Relaxed structures from a DFT study of an adlayer of CN on Si/Ti-terminated Ti5Si3(0001)

They can include metastable forms and reference structures, such as a clean host or a free molecule. Learned potentials proposed many of the starting structures, and made any amorphous part.

A slab (C12N12Si36Ti54, net moment 1 μB), relaxed in rev-vdW-DF2 with the first 48 atoms held:
114
Lattice="12.894 0 0 -6.447 11.1665 0 0 0 25" pbc="T T F"
Si 6.447 0.807 6
Si 2.525 1.458 6
Si 10.369 1.458 6
Ti 0 1.858 6
Ti 4.838 2.793 6
Ti 8.056 2.793 6
Si 0 4.529 6
Si 3.922 5.18 6
Si 8.972 5.18 6
Ti 6.447 5.58 6
Ti -1.609 6.515 6
Ti 1.609 6.515 6
Si 6.447 8.251 6
Si -2.525 8.902 6
Si 2.525 8.902 6
Ti 0 9.303 6
Ti -4.838 10.237 6
Ti 4.838 10.237 6
Ti 4.298 0 7.276
Ti 8.596 0 7.276
Ti -2.149 3.722 7.276
Ti 2.149 3.722 7.276
Ti -4.298 7.444 7.276
Ti 4.298 7.444 7.276
Ti 1.609 0.929 8.552
Ti 11.285 0.929 8.552
Ti 6.447 1.864 8.552
Si 3.922 2.264 8.552
Si 8.972 2.264 8.552
Si 0 2.915 8.552
Ti 4.838 4.651 8.552
Ti 8.056 4.651 8.552
Ti 0 5.586 8.552
Si -2.525 5.987 8.552
Si 2.525 5.987 8.552
Si 6.447 6.637 8.552
Ti -1.609 8.373 8.552
Ti 1.609 8.373 8.552
Ti 6.447 9.308 8.552
Si -3.922 9.709 8.552
Si 3.922 9.709 8.552
Si 0 10.36 8.552
Ti 4.298 0 9.829
Ti 8.596 0 9.829
Ti -2.149 3.722 9.829
Ti 2.149 3.722 9.829
Ti -4.298 7.444 9.829
Ti 4.298 7.444 9.829
Ti 1.577 6.563 10.945
Ti 4.897 10.27 10.929
Ti -0.015 1.805 10.995
Si -0.007 4.545 11.034
Ti -1.529 6.555 10.953
Si 6.468 8.252 10.981
Ti 0.032 9.249 11.001
Si 6.437 0.809 11.13
Si 2.546 1.484 11.081
Si 3.843 5.195 11.107
Si 9.08 5.221 11.147
Ti 6.462 5.49 11.059
Ti -4.794 10.243 11.05
Si 10.329 1.47 11.164
Si -2.56 8.893 11.211
Si 2.629 8.923 11.213
Ti 4.913 2.883 11.307
Ti 7.997 2.886 11.313
Ti -1.967 3.69 12.514
Ti 1.89 3.726 12.487
Ti 4.688 7.323 12.542
Ti -2.124 11.146 12.536
Ti 8.468 -0.001 12.563
Ti 8.259 7.321 12.577
N 6.457 4.056 12.748
Si 2.68 6.097 13.148
C 6.405 5.543 13.21
Si -2.475 6.186 13.225
Ti 6.423 9.525 13.331
Si 3.967 9.884 13.256
Ti 1.309 0.99 13.379
Si 0.03 9.747 13.381
Si 3.501 2.143 13.509
Ti 0.112 5.885 13.511
Ti 11.511 0.909 13.653
Si 9.201 2.123 13.664
Ti 4.5 4.527 13.691
Ti 8.387 4.674 13.729
Si -4.032 9.796 13.666
Ti 6.405 1.936 13.879
Ti -1.964 8.446 13.952
Ti 2.094 8.364 14.05
N -2.603 4.73 14.318
Si -0.028 3.175 14.414
C 2.591 4.567 14.385
C 5.358 8.123 14.421
N 4.005 8.356 14.407
N 5.244 0.393 14.476
C 7.56 0.363 14.473
N 1.283 4.405 14.531
C -1.278 4.575 14.475
C -3.65 7.631 14.61
C -1.53 10.347 14.573
N 1.367 10.273 14.593
N 8.131 6.95 14.736
N 6.457 11.139 14.666
Si 6.424 6.665 14.785
C -5.282 10.537 14.795
C -0.313 7.636 14.968
C 4.366 2.693 15.103
C 8.317 2.884 15.162
N 0.812 7.273 15.272
N 5.346 3.293 15.46
N 7.996 3.856 15.785
C 5.883 6.025 16.426
N 5.405 5.825 17.47

A slab (C12N12Si36Ti54, net moment 1 μB), relaxed in rev-vdW-DF2 with the first 48 atoms held:
114
Lattice="12.894 0 0 -6.447 11.1665 0 0 0 25" pbc="T T F"
Si 6.447 0.807 6
Si 2.525 1.458 6
Si 10.369 1.458 6
Ti 0 1.858 6
Ti 4.838 2.793 6
Ti 8.056 2.793 6
Si 0 4.529 6
Si 3.922 5.18 6
Si 8.972 5.18 6
Ti 6.447 5.58 6
Ti -1.609 6.515 6
Ti 1.609 6.515 6
Si 6.447 8.251 6
Si -2.525 8.902 6
Si 2.525 8.902 6
Ti 0 9.303 6
Ti -4.838 10.237 6
Ti 4.838 10.237 6
Ti 4.298 0 7.276
Ti 8.596 0 7.276
Ti -2.149 3.722 7.276
Ti 2.149 3.722 7.276
Ti -4.298 7.444 7.276
Ti 4.298 7.444 7.276
Ti 1.609 0.929 8.552
Ti 11.285 0.929 8.552
Ti 6.447 1.864 8.552
Si 3.922 2.264 8.552
Si 8.972 2.264 8.552
Si 0 2.915 8.552
Ti 4.838 4.651 8.552
Ti 8.056 4.651 8.552
Ti 0 5.586 8.552
Si -2.525 5.987 8.552
Si 2.525 5.987 8.552
Si 6.447 6.637 8.552
Ti -1.609 8.373 8.552
Ti 1.609 8.373 8.552
Ti 6.447 9.308 8.552
Si -3.922 9.709 8.552
Si 3.922 9.709 8.552
Si 0 10.36 8.552
Ti 4.298 0 9.829
Ti 8.596 0 9.829
Ti -2.149 3.722 9.829
Ti 2.149 3.722 9.829
Ti -4.298 7.444 9.829
Ti 4.298 7.444 9.829
Ti -0.024 1.771 10.898
Ti 6.423 5.493 10.898
Ti -0.024 9.216 10.898
Si 2.492 1.468 11
Ti 8.097 2.724 11.047
Si 8.939 5.19 11
Ti 1.65 6.446 11.047
Si 2.492 8.912 11
Ti -4.797 10.169 11.047
Ti 4.928 2.793 11.09
Ti -1.519 6.515 11.09
Ti 4.928 10.237 11.09
Si 6.451 0.729 11.223
Si 10.348 1.434 11.228
Si 0.004 4.451 11.222
Si 3.901 5.156 11.228
Si 6.451 8.173 11.222
Si -2.546 8.878 11.228
Ti 4.15 0.309 12.452
Ti -2.297 4.031 12.452
Ti 4.15 7.753 12.452
Ti 2.332 3.498 12.646
Ti -4.115 7.22 12.646
Ti 2.332 10.942 12.646
Ti 1.153 0.626 13.222
Ti 7.6 4.349 13.222
Ti 1.153 8.07 13.222
Si -0.383 2.597 13.26
Si 6.064 6.319 13.259
Si -0.384 10.041 13.26
Si 9.073 2.206 13.643
Si 2.627 5.929 13.643
Si -3.82 9.651 13.643
Ti 6.419 1.391 13.887
Ti -0.028 5.114 13.887
Ti 6.419 8.836 13.887
C 10.813 2.896 14.241
C 4.366 6.618 14.241
C -2.081 10.341 14.241
Ti 11.3 0.633 14.293
C 1.636 2.305 14.335
N 0.879 3.458 14.34
Ti 4.853 4.356 14.293
C 8.083 6.027 14.335
N 7.326 7.179 14.34
Ti -1.594 8.078 14.294
C 1.636 9.749 14.335
N 0.879 10.901 14.34
N 4.481 0.591 14.532
N -1.966 4.313 14.532
N 4.481 8.035 14.532
Si 3.469 2.051 14.571
Si -2.977 5.773 14.571
Si 3.47 9.495 14.571
C 7.696 2.858 14.747
N 6.49 3.382 14.681
C 1.249 6.58 14.747
N 0.043 7.104 14.682
C -5.198 10.303 14.747
N 6.49 10.826 14.681
C 3.908 3.087 16.067
C -2.539 6.808 16.068
C 3.908 10.531 16.067
N 10.739 0.433 16.424
N 4.292 4.155 16.424
N -2.155 7.877 16.425

A slab (C14N14Si36Ti54, net moment 1 μB), relaxed in rev-vdW-DF2 with the first 48 atoms held:
118
Lattice="12.894 0 0 -6.447 11.1665 0 0 0 25" pbc="T T F"
Si 6.447 0.807 6
Si 2.525 1.458 6
Si 10.369 1.458 6
Ti 0 1.858 6
Ti 4.838 2.793 6
Ti 8.056 2.793 6
Si 0 4.529 6
Si 3.922 5.18 6
Si 8.972 5.18 6
Ti 6.447 5.58 6
Ti -1.609 6.515 6
Ti 1.609 6.515 6
Si 6.447 8.251 6
Si -2.525 8.902 6
Si 2.525 8.902 6
Ti 0 9.303 6
Ti -4.838 10.237 6
Ti 4.838 10.237 6
Ti 4.298 0 7.276
Ti 8.596 0 7.276
Ti -2.149 3.722 7.276
Ti 2.149 3.722 7.276
Ti -4.298 7.444 7.276
Ti 4.298 7.444 7.276
Ti 1.609 0.929 8.552
Ti 11.285 0.929 8.552
Ti 6.447 1.864 8.552
Si 3.922 2.264 8.552
Si 8.972 2.264 8.552
Si 0 2.915 8.552
Ti 4.838 4.651 8.552
Ti 8.056 4.651 8.552
Ti 0 5.586 8.552
Si -2.525 5.987 8.552
Si 2.525 5.987 8.552
Si 6.447 6.637 8.552
Ti -1.609 8.373 8.552
Ti 1.609 8.373 8.552
Ti 6.447 9.308 8.552
Si -3.922 9.709 8.552
Si 3.922 9.709 8.552
Si 0 10.36 8.552
Ti 4.298 0 9.829
Ti 8.596 0 9.829
Ti -2.149 3.722 9.829
Ti 2.149 3.722 9.829
Ti -4.298 7.444 9.829
Ti 4.298 7.444 9.829
Ti 1.463 6.542 10.819
Ti -0.076 9.347 10.87
Ti 0.007 1.743 11.032
Ti -1.557 6.534 10.998
Si 6.447 8.272 10.991
Si 2.526 8.885 11.037
Ti -4.798 10.256 11.028
Ti 8.02 2.867 11.127
Si -0.014 4.496 11.07
Si 3.809 5.232 11.104
Ti 6.449 5.545 11.09
Si 6.455 0.812 11.174
Si 10.336 1.446 11.196
Si 2.593 1.504 11.169
Ti 4.943 2.922 11.217
Si 9.073 5.2 11.167
Si -2.573 8.899 11.216
Ti 4.727 10.187 11.157
Ti 1.938 3.759 12.537
Ti -1.872 3.632 12.579
Ti 8.247 7.271 12.578
Ti 4.662 7.402 12.593
Ti 1.92 10.929 12.596
Ti -1.987 11.109 12.587
N 6.386 4.152 12.761
Si 0.82 8.351 12.863
Si 2.505 6.39 13.07
Si 9.18 2.069 13.319
C 6.397 5.556 13.272
Si -2.529 6.094 13.302
Ti 6.439 9.536 13.299
Si 3.784 2.204 13.423
Si -3.924 9.726 13.521
Ti 0.057 5.888 13.55
Ti 11.615 0.953 13.683
Ti 1.579 1.086 13.671
Ti 4.385 4.701 13.684
Ti 8.329 4.465 13.771
Si 3.876 9.952 13.819
Ti -1.829 8.357 13.853
Ti 6.543 1.696 13.975
C 2.412 4.88 14.318
N 10.213 4.612 14.373
N 7.657 0.146 14.54
C -1.344 4.537 14.535
N 1.162 4.478 14.491
C -3.565 7.661 14.546
C 5.454 8.116 14.458
N 5.279 0.212 14.574
C -1.483 10.207 14.603
N -6.272 11.09 14.615
N 4.11 8.317 14.657
C -5.15 10.444 14.69
Si -0.026 3.225 14.821
N 8.165 7.138 14.755
C 1.655 10.184 14.784
Si 6.525 6.673 14.864
C 4.832 2.854 15.023
Ti 2.184 8.211 14.962
C -0.395 7.596 15.244
C 7.442 2.993 15.377
C 4.023 11.104 15.416
N 4.674 3.88 15.63
C 1.486 1.949 15.708
N 7.748 4.075 15.779
N 0.583 7.209 15.84
N 10.764 0.988 15.881
N 0.868 2.636 16.466
C 6.091 6.225 16.596
N 5.724 6.227 17.701

A slab (C14N14Si36Ti54, net moment 0.9 μB), relaxed in rev-vdW-DF2 with the first 48 atoms held:
118
Lattice="12.894 0 0 -6.447 11.1665 0 0 0 25" pbc="T T F"
Si 6.447 0.807 6
Si 2.525 1.458 6
Si 10.369 1.458 6
Ti 0 1.858 6
Ti 4.838 2.793 6
Ti 8.056 2.793 6
Si 0 4.529 6
Si 3.922 5.18 6
Si 8.972 5.18 6
Ti 6.447 5.58 6
Ti -1.609 6.515 6
Ti 1.609 6.515 6
Si 6.447 8.251 6
Si -2.525 8.902 6
Si 2.525 8.902 6
Ti 0 9.303 6
Ti -4.838 10.237 6
Ti 4.838 10.237 6
Ti 4.298 0 7.276
Ti 8.596 0 7.276
Ti -2.149 3.722 7.276
Ti 2.149 3.722 7.276
Ti -4.298 7.444 7.276
Ti 4.298 7.444 7.276
Ti 1.609 0.929 8.552
Ti 11.285 0.929 8.552
Ti 6.447 1.864 8.552
Si 3.922 2.264 8.552
Si 8.972 2.264 8.552
Si 0 2.915 8.552
Ti 4.838 4.651 8.552
Ti 8.056 4.651 8.552
Ti 0 5.586 8.552
Si -2.525 5.987 8.552
Si 2.525 5.987 8.552
Si 6.447 6.637 8.552
Ti -1.609 8.373 8.552
Ti 1.609 8.373 8.552
Ti 6.447 9.308 8.552
Si -3.922 9.709 8.552
Si 3.922 9.709 8.552
Si 0 10.36 8.552
Ti 4.298 0 9.829
Ti 8.596 0 9.829
Ti -2.149 3.722 9.829
Ti 2.149 3.722 9.829
Ti -4.298 7.444 9.829
Ti 4.298 7.444 9.829
Ti 4.908 10.288 10.883
Ti 6.473 5.535 10.968
Ti -1.539 6.567 11.014
Si 6.465 8.267 10.959
Ti -4.804 10.275 11.02
Si 6.438 0.827 11.051
Ti 0.006 1.782 11.077
Ti 4.975 2.926 11.081
Si -0.026 4.52 11.096
Si 3.838 5.212 11.091
Ti 1.606 6.521 11.076
Ti 0.015 9.264 11.06
Si 2.573 1.514 11.197
Si 10.332 1.473 11.237
Ti 8.019 2.9 11.208
Si 9.104 5.231 11.151
Si -2.568 8.909 11.224
Si 2.62 8.896 11.207
Ti 1.979 11.108 12.422
Ti 4.42 0.012 12.533
Ti 1.903 3.741 12.547
N 6.454 4.108 12.514
Ti 4.68 7.308 12.534
Ti 8.249 7.341 12.533
Ti -2.017 3.663 12.608
C 6.413 5.559 13.048
Ti 6.434 9.619 13.245
Si 3.98 9.949 13.2
Si 3.81 2.322 13.274
Si -2.519 6.197 13.347
Si 2.783 5.96 13.372
Ti 0.01 5.895 13.5
Si 0.047 9.842 13.491
Si 9.065 2.05 13.61
Si -3.983 9.831 13.573
Ti 6.398 2.111 13.694
Ti 8.21 4.53 13.716
Ti 1.562 1.168 13.844
Ti 11.487 0.953 13.951
Ti 2.091 8.404 13.957
Ti -1.937 8.502 13.977
C 7.793 0.692 14.293
C 5.335 8.239 14.348
N 3.981 8.44 14.339
N 0.922 4.287 14.439
N 10.014 4.735 14.386
N 1.423 10.521 14.442
N 5.296 0.529 14.468
C -1.524 4.699 14.463
C 2.19 4.577 14.619
Si 6.384 6.748 14.563
C -3.677 7.679 14.556
C -1.481 10.491 14.625
N 8.058 7.072 14.696
C -5.237 10.467 14.731
N -6.352 11.125 14.677
C -0.231 7.764 14.905
Si -0.429 3.288 15.031
Ti 4.056 4.185 14.972
N 7.048 3.694 15.235
N 0.86 7.301 15.221
C 2.916 2.547 15.589
C 5.959 3.338 15.585
N 10.544 0.747 15.699
N 2.012 1.788 15.781
C 5.49 6.056 16.058
N 4.53 5.62 16.579
C 10.009 0.463 16.724
N -0.401 3.271 16.77
C -0.439 3.269 17.954

A slab (C14N14Si36Ti54, net moment 1 μB), relaxed in rev-vdW-DF2 with the first 48 atoms held:
118
Lattice="12.894 0 0 -6.447 11.1665 0 0 0 25" pbc="T T F"
Si 6.447 0.807 6
Si 2.525 1.458 6
Si 10.369 1.458 6
Ti 0 1.858 6
Ti 4.838 2.793 6
Ti 8.056 2.793 6
Si 0 4.529 6
Si 3.922 5.18 6
Si 8.972 5.18 6
Ti 6.447 5.58 6
Ti -1.609 6.515 6
Ti 1.609 6.515 6
Si 6.447 8.251 6
Si -2.525 8.902 6
Si 2.525 8.902 6
Ti 0 9.303 6
Ti -4.838 10.237 6
Ti 4.838 10.237 6
Ti 4.298 0 7.276
Ti 8.596 0 7.276
Ti -2.149 3.722 7.276
Ti 2.149 3.722 7.276
Ti -4.298 7.444 7.276
Ti 4.298 7.444 7.276
Ti 1.609 0.929 8.552
Ti 11.285 0.929 8.552
Ti 6.447 1.864 8.552
Si 3.922 2.264 8.552
Si 8.972 2.264 8.552
Si 0 2.915 8.552
Ti 4.838 4.651 8.552
Ti 8.056 4.651 8.552
Ti 0 5.586 8.552
Si -2.525 5.987 8.552
Si 2.525 5.987 8.552
Si 6.447 6.637 8.552
Ti -1.609 8.373 8.552
Ti 1.609 8.373 8.552
Ti 6.447 9.308 8.552
Si -3.922 9.709 8.552
Si 3.922 9.709 8.552
Si 0 10.36 8.552
Ti 4.298 0 9.829
Ti 8.596 0 9.829
Ti -2.149 3.722 9.829
Ti 2.149 3.722 9.829
Ti -4.298 7.444 9.829
Ti 4.298 7.444 9.829
Ti 1.505 6.578 10.879
Ti 4.852 10.299 10.945
Ti -0.004 1.798 11.017
Si -0.009 4.534 11.024
Ti -1.556 6.552 11
Si 6.431 8.27 10.983
Ti 0.004 9.264 11.048
Ti -4.822 10.255 11.024
Si 2.551 1.494 11.12
Ti 8.012 2.865 11.136
Si 3.839 5.201 11.084
Ti 6.447 5.523 11.092
Si 6.464 0.776 11.177
Si 10.352 1.494 11.206
Si 9.064 5.216 11.163
Si -2.576 8.911 11.202
Si 2.619 8.893 11.176
Ti 4.925 2.886 11.37
Ti 4.293 0.023 12.536
Ti -1.902 3.723 12.509
Ti 1.9 3.716 12.488
Ti 2.275 11.051 12.522
Ti 8.188 7.294 12.593
Ti 4.605 7.415 12.566
N 6.41 4.126 12.792
Si 2.615 6.103 12.999
C 6.417 5.562 13.268
Si -2.567 6.168 13.295
Ti 6.269 9.605 13.263
Si 9.201 2.169 13.354
Ti 0.049 5.885 13.453
Si -4.074 9.776 13.533
Si 0.12 9.877 13.453
Ti 1.377 1.116 13.619
Si 3.628 2.199 13.607
Ti 4.446 4.64 13.713
Ti 11.424 0.959 13.814
Ti 8.341 4.506 13.79
Ti 6.578 1.732 13.878
Ti -1.943 8.482 13.893
Ti 2.046 8.212 14.059
N 7.474 0.076 14.302
C 2.513 4.681 14.333
N 1.211 4.471 14.448
N -2.648 4.674 14.361
C 5.332 8.128 14.383
C -1.31 4.549 14.472
C 1.816 10.168 14.525
N 5.022 0.436 14.552
Si -0.004 3.191 14.564
C -3.678 7.732 14.588
N 3.965 8.4 14.587
Si 3.691 10.164 14.596
C -1.638 10.366 14.588
C -5.321 10.464 14.666
N 6.445 11.096 14.653
Si 6.418 6.728 14.843
N 8.075 7.18 14.791
C -0.377 7.615 14.977
C 4.41 2.862 15.188
N 0.721 7.17 15.254
C 7.453 2.984 15.353
C 1.52 1.973 15.63
N 4.878 3.787 15.761
N 7.784 4.042 15.792
C 10.488 0.24 15.986
N 10.786 1.389 16.045
C 6.019 6.299 16.584
N 1.584 2.33 16.752
N 5.713 6.303 17.708

A slab (C14N14Si36Ti54, net moment 1.1 μB), relaxed in rev-vdW-DF2 with the first 48 atoms held:
118
Lattice="12.894 0 0 -6.447 11.1665 0 0 0 25" pbc="T T F"
Si 6.447 0.807 6
Si 2.525 1.458 6
Si 10.369 1.458 6
Ti 0 1.858 6
Ti 4.838 2.793 6
Ti 8.056 2.793 6
Si 0 4.529 6
Si 3.922 5.18 6
Si 8.972 5.18 6
Ti 6.447 5.58 6
Ti -1.609 6.515 6
Ti 1.609 6.515 6
Si 6.447 8.251 6
Si -2.525 8.902 6
Si 2.525 8.902 6
Ti 0 9.303 6
Ti -4.838 10.237 6
Ti 4.838 10.237 6
Ti 4.298 0 7.276
Ti 8.596 0 7.276
Ti -2.149 3.722 7.276
Ti 2.149 3.722 7.276
Ti -4.298 7.444 7.276
Ti 4.298 7.444 7.276
Ti 1.609 0.929 8.552
Ti 11.285 0.929 8.552
Ti 6.447 1.864 8.552
Si 3.922 2.264 8.552
Si 8.972 2.264 8.552
Si 0 2.915 8.552
Ti 4.838 4.651 8.552
Ti 8.056 4.651 8.552
Ti 0 5.586 8.552
Si -2.525 5.987 8.552
Si 2.525 5.987 8.552
Si 6.447 6.637 8.552
Ti -1.609 8.373 8.552
Ti 1.609 8.373 8.552
Ti 6.447 9.308 8.552
Si -3.922 9.709 8.552
Si 3.922 9.709 8.552
Si 0 10.36 8.552
Ti 4.298 0 9.829
Ti 8.596 0 9.829
Ti -2.149 3.722 9.829
Ti 2.149 3.722 9.829
Ti -4.298 7.444 9.829
Ti 4.298 7.444 9.829
Ti 0.022 1.833 10.944
Ti -1.499 6.577 10.913
Ti 1.533 6.593 10.93
Ti 6.481 5.48 11.03
Si 6.429 8.296 10.989
Ti -4.839 10.271 10.98
Ti 4.839 10.31 11.028
Si 10.353 1.508 11.067
Ti 4.899 2.864 11.142
Si 0.038 4.532 11.084
Si 3.798 5.198 11.131
Si 9.094 5.222 11.121
Si 6.449 0.785 11.162
Si 2.569 1.481 11.197
Ti 8.014 2.878 11.244
Si -2.593 8.885 11.175
Si 2.591 8.94 11.183
Ti -0.002 9.292 11.172
Ti -1.896 3.731 12.502
Ti -2.212 11.073 12.459
Ti 2.165 11.151 12.506
Ti 1.854 3.58 12.649
Ti 4.833 7.219 12.615
Ti 8.148 7.218 12.563
N 6.435 4.035 12.658
Si 2.672 6.179 13.142
C 6.336 5.483 13.217
Si -2.399 6.172 13.182
Ti 11.749 1.11 13.282
Si 3.813 2.12 13.38
Si -4.121 9.514 13.411
Ti 6.313 9.656 13.359
Si 9.39 2.129 13.532
Ti 8.336 4.638 13.626
Ti 0.171 5.73 13.645
Si -0.149 10.291 13.572
Ti 6.555 2.015 13.669
Ti 1.71 8.554 13.743
Ti 4.478 4.478 13.761
Ti -1.915 8.427 13.809
Si 3.951 10.209 13.918
Ti 1.822 0.667 14.14
N 4.559 8.563 14.117
N 10.17 4.712 14.328
N 7.394 0.371 14.433
C 2.531 4.741 14.357
C -1.442 4.834 14.371
C -3.555 7.474 14.464
C 5.754 8.016 14.477
C -2.894 10.629 14.48
C 1.535 10.374 14.601
N 1.286 4.347 14.677
N 8.286 6.684 14.652
N -1.629 10.369 14.662
C 0.046 0.094 14.856
Si 6.583 6.491 14.88
C -0.289 7.731 14.898
C 8.431 2.769 14.993
N 5.262 10.916 14.961
C 5.095 2.714 15.069
Si 0.786 2.76 15.196
N 0.81 7.276 15.176
N 7.586 3.493 15.454
N 4.68 3.621 15.746
C 2.173 1.611 16.006
C -0.799 2.809 16.13
C 6.252 5.921 16.592
N 11.081 2.648 16.683
N 1.974 2.479 16.811
N 6.071 5.795 17.735

A slab (C15N15Si36Ti54, net moment 1.1 μB), relaxed in rev-vdW-DF2 with the first 48 atoms held:
120
Lattice="12.894 0 0 -6.447 11.1665 0 0 0 25" pbc="T T F"
Si 6.447 0.807 6
Si 2.525 1.458 6
Si 10.369 1.458 6
Ti 0 1.858 6
Ti 4.838 2.793 6
Ti 8.056 2.793 6
Si 0 4.529 6
Si 3.922 5.18 6
Si 8.972 5.18 6
Ti 6.447 5.58 6
Ti -1.609 6.515 6
Ti 1.609 6.515 6
Si 6.447 8.251 6
Si -2.525 8.902 6
Si 2.525 8.902 6
Ti 0 9.303 6
Ti -4.838 10.237 6
Ti 4.838 10.237 6
Ti 4.298 0 7.276
Ti 8.596 0 7.276
Ti -2.149 3.722 7.276
Ti 2.149 3.722 7.276
Ti -4.298 7.444 7.276
Ti 4.298 7.444 7.276
Ti 1.609 0.929 8.552
Ti 11.285 0.929 8.552
Ti 6.447 1.864 8.552
Si 3.922 2.264 8.552
Si 8.972 2.264 8.552
Si 0 2.915 8.552
Ti 4.838 4.651 8.552
Ti 8.056 4.651 8.552
Ti 0 5.586 8.552
Si -2.525 5.987 8.552
Si 2.525 5.987 8.552
Si 6.447 6.637 8.552
Ti -1.609 8.373 8.552
Ti 1.609 8.373 8.552
Ti 6.447 9.308 8.552
Si -3.922 9.709 8.552
Si 3.922 9.709 8.552
Si 0 10.36 8.552
Ti 4.298 0 9.829
Ti 8.596 0 9.829
Ti -2.149 3.722 9.829
Ti 2.149 3.722 9.829
Ti -4.298 7.444 9.829
Ti 4.298 7.444 9.829
Ti -1.539 6.576 10.929
Ti 1.555 6.592 10.892
Ti 4.843 10.335 10.91
Si 0.009 4.556 11.017
Ti 6.443 5.483 11.038
Si 6.406 8.307 10.992
Si 6.505 0.778 11.138
Si 10.4 1.527 11.13
Ti 0.042 1.832 11.051
Ti 4.909 2.86 11.111
Si 3.816 5.175 11.099
Ti -4.839 10.239 11.078
Si 2.567 1.465 11.174
Ti 8.005 2.893 11.196
Si 9.07 5.243 11.155
Si -2.592 8.901 11.166
Si 2.613 8.949 11.172
Ti 0.009 9.261 11.232
Ti -2.06 11.14 12.386
Ti 4.763 7.178 12.54
Ti 1.833 3.659 12.574
Ti -1.823 3.795 12.59
Ti 8.062 7.226 12.604
Ti 2.299 11.149 12.558
N 6.409 4.015 12.692
Si 2.633 6.139 13.064
C 6.302 5.42 13.229
Si -2.542 6.219 13.198
Si 3.812 2.153 13.322
Si 9.277 2.242 13.403
Ti 5.898 9.694 13.351
Ti 0.03 6.199 13.528
Ti 6.572 1.932 13.633
Ti 1.802 0.719 13.733
Ti 11.652 1.208 13.666
Ti 8.361 4.662 13.67
Si -0.148 10.135 13.736
Ti 4.374 4.488 13.752
Ti -2.128 8.497 13.791
Ti 2.367 8.582 13.871
Si -4.502 9.33 14.08
C -3.062 10.542 14.137
C -0.031 8.287 14.239
N 4.381 8.487 14.163
N -2.681 4.807 14.333
N 7.387 0.192 14.378
N 1.141 4.605 14.431
C 2.464 4.692 14.369
C 5.562 7.906 14.416
C -1.322 4.825 14.48
N -1.767 10.428 14.472
C -3.769 7.545 14.554
C 2.042 10.548 14.642
N -0.016 0.075 14.686
N 8.151 6.616 14.685
N 0.939 7.562 14.769
C 8.354 2.765 14.947
Si 6.446 6.422 14.902
C 5.075 2.65 15.032
Si -0.139 3.474 15.016
C -5.667 10.342 15.101
Si 3.729 10.979 15.148
C 1.704 1.928 15.542
N 7.612 3.511 15.526
N 4.666 3.537 15.729
N 10.705 1.407 15.841
C 11.517 2.299 15.773
N 1.157 2.726 16.236
C 6.092 5.876 16.615
C 4.265 9.946 16.582
N 4.64 9.28 17.46
N 5.914 5.726 17.756

A slab (C15N15Si36Ti54, net moment 1 μB), relaxed in rev-vdW-DF2 with the first 48 atoms held:
120
Lattice="12.894 0 0 -6.447 11.1665 0 0 0 25" pbc="T T F"
Si 6.447 0.807 6
Si 2.525 1.458 6
Si 10.369 1.458 6
Ti 0 1.858 6
Ti 4.838 2.793 6
Ti 8.056 2.793 6
Si 0 4.529 6
Si 3.922 5.18 6
Si 8.972 5.18 6
Ti 6.447 5.58 6
Ti -1.609 6.515 6
Ti 1.609 6.515 6
Si 6.447 8.251 6
Si -2.525 8.902 6
Si 2.525 8.902 6
Ti 0 9.303 6
Ti -4.838 10.237 6
Ti 4.838 10.237 6
Ti 4.298 0 7.276
Ti 8.596 0 7.276
Ti -2.149 3.722 7.276
Ti 2.149 3.722 7.276
Ti -4.298 7.444 7.276
Ti 4.298 7.444 7.276
Ti 1.609 0.929 8.552
Ti 11.285 0.929 8.552
Ti 6.447 1.864 8.552
Si 3.922 2.264 8.552
Si 8.972 2.264 8.552
Si 0 2.915 8.552
Ti 4.838 4.651 8.552
Ti 8.056 4.651 8.552
Ti 0 5.586 8.552
Si -2.525 5.987 8.552
Si 2.525 5.987 8.552
Si 6.447 6.637 8.552
Ti -1.609 8.373 8.552
Ti 1.609 8.373 8.552
Ti 6.447 9.308 8.552
Si -3.922 9.709 8.552
Si 3.922 9.709 8.552
Si 0 10.36 8.552
Ti 4.298 0 9.829
Ti 8.596 0 9.829
Ti -2.149 3.722 9.829
Ti 2.149 3.722 9.829
Ti -4.298 7.444 9.829
Ti 4.298 7.444 9.829
Ti 1.548 6.56 10.923
Ti 4.855 10.338 10.914
Ti -0.006 1.796 11.001
Ti 6.449 5.501 10.995
Ti -1.548 6.54 10.956
Si 6.416 8.29 11.045
Si 6.484 0.796 11.136
Si 2.547 1.43 11.122
Si 10.339 1.529 11.136
Ti 7.975 2.917 11.119
Si 0.013 4.5 11.088
Si 3.814 5.166 11.102
Si -2.575 8.88 11.089
Si 2.59 8.935 11.113
Ti 0.005 9.288 11.102
Ti -4.816 10.217 11.075
Si 9.057 5.254 11.166
Ti 4.906 2.844 11.307
Ti -2.103 11.045 12.408
Ti -1.967 3.767 12.523
Ti 2.222 11.139 12.522
Ti 1.908 3.535 12.601
N 6.339 4.034 12.621
Ti 4.665 7.217 12.59
Ti 8.116 7.268 12.743
C 6.26 5.485 13.093
Si 2.581 5.999 13.095
Si -2.593 6.015 13.222
Ti 5.931 9.688 13.336
Si 9.113 2.274 13.446
Ti 1.665 0.609 13.529
Ti 11.404 1.064 13.535
Si 3.756 2.064 13.593
Ti 8.104 4.645 13.722
Ti 2.125 8.371 13.667
Si -0.216 9.864 13.653
Ti 6.67 1.817 13.84
Ti 4.409 4.516 13.776
Ti -0.053 5.787 13.849
C -3.201 10.298 14.071
N 4.223 8.633 14.166
N 7.313 0.001 14.345
C -0.091 8.089 14.321
N -1.888 10.15 14.333
N -1.139 3.24 14.406
C 2.53 4.55 14.412
C 1.869 10.238 14.431
C 10.558 2.704 14.469
C 5.425 8.046 14.521
Si -4.706 9.299 14.476
N 1.229 4.321 14.605
Ti -2.266 8.137 14.599
N 12.675 0.181 14.704
Si 3.695 10.337 14.744
Si 0.522 2.714 14.791
Si 6.153 6.455 14.775
N 7.878 6.512 14.795
N 0.865 7.357 14.801
C -4.225 7.599 14.893
C 4.637 1.866 15.212
C -5.761 10.595 15.185
C 7.476 3.082 15.29
C -1.316 6.107 15.619
N 7.823 4.041 15.91
C 5.238 5.351 15.931
N 5.387 1.549 16.069
N -1.85 6.944 16.276
N 4.414 4.635 16.369
N 0.625 2.334 16.48
C 4.038 10.25 16.557
C 0.838 2.057 17.614
N 4.275 10.241 17.697
